Relaxed surfaces of ZrPd8 (I4/mmm)

Miller indices refer to the conventional cell with roughly a = 8.4 Å, c = 4.0 Å. A slab's termination, or an adsorbate's site, needn't be the most stable one. Unless it was free, the lattice is the bulk crystal's, which may come from another functional.

A (110) slab (16 Pd and 2 Zr atoms), relaxed in RPBE:
18
Lattice="4.0256 0 0 2.0128 6.0222 0 0 0 25.025" pbc="T T F"
Pd 2.013 0 7.516
Pd 4.026 1.999 7.558
Pd 2.013 4.023 7.558
Zr 0 0 9.481
Pd 2.013 2.007 9.517
Pd 4.026 4.015 9.517
Pd 2.013 0 11.499
Pd 4.026 1.993 11.509
Pd 2.013 4.029 11.509
Pd 0 0 13.526
Pd 2.013 1.993 13.516
Pd 4.026 4.029 13.516
Zr 2.013 0 15.544
Pd 4.026 2.007 15.508
Pd 2.013 4.015 15.508
Pd 0 0 17.509
Pd 2.013 1.999 17.467
Pd 4.026 4.023 17.467

A (110) slab with H added as an adsorbate (1 H, 32 Pd and 4 Zr atoms), relaxed in RPBE with the first 24 atoms held:
37
Lattice="2.0128 6.0222 0 -8.0511 0 0 0 0 25.025" pbc="T T F"
Pd -6.038 0 6.266
Pd -2.013 0 6.266
Pd -4.026 1.999 6.308
Pd 0 1.999 6.308
Pd -6.038 4.023 6.308
Pd -2.013 4.023 6.308
Zr -4.026 0 8.231
Zr 0 0 8.231
Pd -6.038 2.007 8.267
Pd -2.013 2.007 8.267
Pd -4.026 4.015 8.267
Pd 0 4.015 8.267
Pd -6.038 0 10.249
Pd -2.013 0 10.249
Pd -4.026 1.993 10.259
Pd 0 1.993 10.259
Pd -6.038 4.029 10.259
Pd -2.013 4.029 10.259
Pd -4.026 0 12.276
Pd 0 0 12.276
Pd -6.038 1.993 12.266
Pd -2.013 1.993 12.266
Pd -4.026 4.029 12.266
Pd 0 4.029 12.266
Zr -2.016 0.005 14.297
Pd -4.017 2.002 14.256
Pd -0.006 1.988 14.261
Pd -6.044 4.018 14.256
Pd -2.002 4.006 14.269
Zr -4.017 6.014 14.3
Pd -6.029 1.986 16.207
Pd -2.017 2.03 16.216
Pd -4.039 4.032 16.22
Pd -0.016 0.029 16.309
Pd 0.033 3.994 16.257
Pd -1.997 6.017 16.258
H -6.493 4.499 16.969

A (110) slab with H added as an adsorbate (1 H, 32 Pd and 4 Zr atoms), relaxed in RPBE with the first 24 atoms held:
37
Lattice="2.0128 6.0222 0 -8.0511 0 0 0 0 25.025" pbc="T T F"
Pd -6.038 0 6.266
Pd -2.013 0 6.266
Pd -4.026 1.999 6.308
Pd 0 1.999 6.308
Pd -6.038 4.023 6.308
Pd -2.013 4.023 6.308
Zr -4.026 0 8.231
Zr 0 0 8.231
Pd -6.038 2.007 8.267
Pd -2.013 2.007 8.267
Pd -4.026 4.015 8.267
Pd 0 4.015 8.267
Pd -6.038 0 10.249
Pd -2.013 0 10.249
Pd -4.026 1.993 10.259
Pd 0 1.993 10.259
Pd -6.038 4.029 10.259
Pd -2.013 4.029 10.259
Pd -4.026 0 12.276
Pd 0 0 12.276
Pd -6.038 1.993 12.266
Pd -2.013 1.993 12.266
Pd -4.026 4.029 12.266
Pd 0 4.029 12.266
Zr -6.038 0 14.277
Zr -2.013 0 14.299
Pd -4.021 2.013 14.274
Pd -0.004 2.002 14.261
Pd -6.043 4.009 14.274
Pd -2.009 4.02 14.261
Pd -6.031 1.962 16.24
Pd -2.019 1.996 16.215
Pd 0.006 4.026 16.215
Pd -4.033 4.06 16.24
Pd -0.01 0.002 16.304
Pd -2.002 6.02 16.304
H -6.038 0 16.614

A (110) slab with H added as an adsorbate (1 H, 32 Pd and 4 Zr atoms), relaxed in RPBE with the first 24 atoms held:
37
Lattice="2.0128 6.0222 0 -8.0511 0 0 0 0 25.025" pbc="T T F"
Pd -6.038 0 6.266
Pd -2.013 0 6.266
Pd -4.026 1.999 6.308
Pd 0 1.999 6.308
Pd -6.038 4.023 6.308
Pd -2.013 4.023 6.308
Zr -4.026 0 8.231
Zr 0 0 8.231
Pd -6.038 2.007 8.267
Pd -2.013 2.007 8.267
Pd -4.026 4.015 8.267
Pd 0 4.015 8.267
Pd -6.038 0 10.249
Pd -2.013 0 10.249
Pd -4.026 1.993 10.259
Pd 0 1.993 10.259
Pd -6.038 4.029 10.259
Pd -2.013 4.029 10.259
Pd -4.026 0 12.276
Pd 0 0 12.276
Pd -6.038 1.993 12.266
Pd -2.013 1.993 12.266
Pd -4.026 4.029 12.266
Pd 0 4.029 12.266
Zr -6.038 0 14.269
Zr -2.013 0 14.297
Pd -4.042 1.998 14.274
Pd 0.011 2.007 14.268
Pd -6.022 4.024 14.274
Pd -2.024 4.015 14.268
Pd -1.972 1.958 16.212
Pd -0.041 4.064 16.212
Pd -4.089 0.021 16.256
Pd -6.12 2.079 16.29
Pd -3.944 3.943 16.29
Pd -5.975 6.001 16.256
H -5.032 3.011 17.216

A (110) slab with H added as an adsorbate (1 H, 32 Pd and 4 Zr atoms), relaxed in RPBE with the first 24 atoms held:
37
Lattice="2.0128 6.0222 0 -8.0511 0 0 0 0 25.025" pbc="T T F"
Pd -6.038 0 6.266
Pd -2.013 0 6.266
Pd -4.026 1.999 6.308
Pd 0 1.999 6.308
Pd -6.038 4.023 6.308
Pd -2.013 4.023 6.308
Zr -4.026 0 8.231
Zr 0 0 8.231
Pd -6.038 2.007 8.267
Pd -2.013 2.007 8.267
Pd -4.026 4.015 8.267
Pd 0 4.015 8.267
Pd -6.038 0 10.249
Pd -2.013 0 10.249
Pd -4.026 1.993 10.259
Pd 0 1.993 10.259
Pd -6.038 4.029 10.259
Pd -2.013 4.029 10.259
Pd -4.026 0 12.276
Pd 0 0 12.276
Pd -6.038 1.993 12.266
Pd -2.013 1.993 12.266
Pd -4.026 4.029 12.266
Pd 0 4.029 12.266
Zr -2.073 0.005 14.284
Pd -4.034 2.031 14.27
Pd 0.008 1.97 14.269
Pd -2.004 3.991 14.27
Pd -6.046 4.052 14.269
Zr -3.965 6.017 14.284
Pd -6.057 1.983 16.216
Pd -1.994 1.985 16.224
Pd -4.044 4.037 16.224
Pd 0.019 4.039 16.216
Pd -4.026 0 16.278
Pd 0 0 16.306
H 0 0 17.881

A (110) slab with CO added as an adsorbate (1 C, 1 O, 32 Pd and 4 Zr atoms), relaxed in RPBE with the first 24 atoms held:
38
Lattice="2.0128 6.0222 0 -8.0511 0 0 0 0 25.025" pbc="T T F"
Pd -6.038 0 6.266
Pd -2.013 0 6.266
Pd -4.026 1.999 6.308
Pd 0 1.999 6.308
Pd -6.038 4.023 6.308
Pd -2.013 4.023 6.308
Zr -4.026 0 8.231
Zr 0 0 8.231
Pd -6.038 2.007 8.267
Pd -2.013 2.007 8.267
Pd -4.026 4.015 8.267
Pd 0 4.015 8.267
Pd -6.038 0 10.249
Pd -2.013 0 10.249
Pd -4.026 1.993 10.259
Pd 0 1.993 10.259
Pd -6.038 4.029 10.259
Pd -2.013 4.029 10.259
Pd -4.026 0 12.276
Pd 0 0 12.276
Pd -6.038 1.993 12.266
Pd -2.013 1.993 12.266
Pd -4.026 4.029 12.266
Pd 0 4.029 12.266
Zr -6.005 0.003 14.284
Pd -4.007 2.019 14.276
Pd -0.002 1.982 14.267
Pd -2.025 4.002 14.257
Pd -6.031 4.054 14.275
Zr -0.023 5.995 14.273
Pd -6.037 1.98 16.198
Pd -4.049 4.038 16.214
Pd -0.009 3.98 16.197
Pd -2.022 2.014 16.326
Pd -2.003 6 16.255
Pd 1.929 5.97 16.397
C -0.856 1.242 17.764
O -0.717 1.389 18.921

A (110) slab with CO added as an adsorbate (1 C, 1 O, 32 Pd and 4 Zr atoms), relaxed in RPBE with the first 24 atoms held:
38
Lattice="2.0128 6.0222 0 -8.0511 0 0 0 0 25.025" pbc="T T F"
Pd -6.038 0 6.266
Pd -2.013 0 6.266
Pd -4.026 1.999 6.308
Pd 0 1.999 6.308
Pd -6.038 4.023 6.308
Pd -2.013 4.023 6.308
Zr -4.026 0 8.231
Zr 0 0 8.231
Pd -6.038 2.007 8.267
Pd -2.013 2.007 8.267
Pd -4.026 4.015 8.267
Pd 0 4.015 8.267
Pd -6.038 0 10.249
Pd -2.013 0 10.249
Pd -4.026 1.993 10.259
Pd 0 1.993 10.259
Pd -6.038 4.029 10.259
Pd -2.013 4.029 10.259
Pd -4.026 0 12.276
Pd 0 0 12.276
Pd -6.038 1.993 12.266
Pd -2.013 1.993 12.266
Pd -4.026 4.029 12.266
Pd 0 4.029 12.266
Pd 0.007 1.997 14.232
Zr -2.033 0.002 14.272
Pd -4.034 2.009 14.299
Pd -6.023 4.033 14.269
Pd -2.028 4.016 14.259
Zr -4.005 5.998 14.288
Pd -4 3.944 16.227
Pd -0.032 4.093 16.182
Pd -4.071 0.042 16.259
Pd -6.201 2.037 16.31
Pd -1.847 1.969 16.303
Pd -5.99 5.908 16.335
C 0.036 1.639 17.427
O 0.002 1.847 18.601

A (110) slab with CO added as an adsorbate (1 C, 1 O, 32 Pd and 4 Zr atoms), relaxed in RPBE with the first 24 atoms held:
38
Lattice="2.0128 6.0222 0 -8.0511 0 0 0 0 25.025" pbc="T T F"
Pd -6.038 0 6.266
Pd -2.013 0 6.266
Pd -4.026 1.999 6.308
Pd 0 1.999 6.308
Pd -6.038 4.023 6.308
Pd -2.013 4.023 6.308
Zr -4.026 0 8.231
Zr 0 0 8.231
Pd -6.038 2.007 8.267
Pd -2.013 2.007 8.267
Pd -4.026 4.015 8.267
Pd 0 4.015 8.267
Pd -6.038 0 10.249
Pd -2.013 0 10.249
Pd -4.026 1.993 10.259
Pd 0 1.993 10.259
Pd -6.038 4.029 10.259
Pd -2.013 4.029 10.259
Pd -4.026 0 12.276
Pd 0 0 12.276
Pd -6.038 1.993 12.266
Pd -2.013 1.993 12.266
Pd -4.026 4.029 12.266
Pd 0 4.029 12.266
Pd -2.011 4.002 14.247
Zr -2.042 0.009 14.28
Pd -4.059 2.017 14.273
Pd 0.021 1.987 14.269
Pd -6.033 4.052 14.288
Zr -4.005 5.991 14.272
Pd -1.984 1.957 16.195
Pd -3.984 3.959 16.224
Pd -0.005 4.066 16.193
Pd -4.062 0.003 16.252
Pd -6.066 2.041 16.329
Pd -5.93 5.946 16.402
C -7.202 1.235 17.764
O -7.344 1.378 18.922
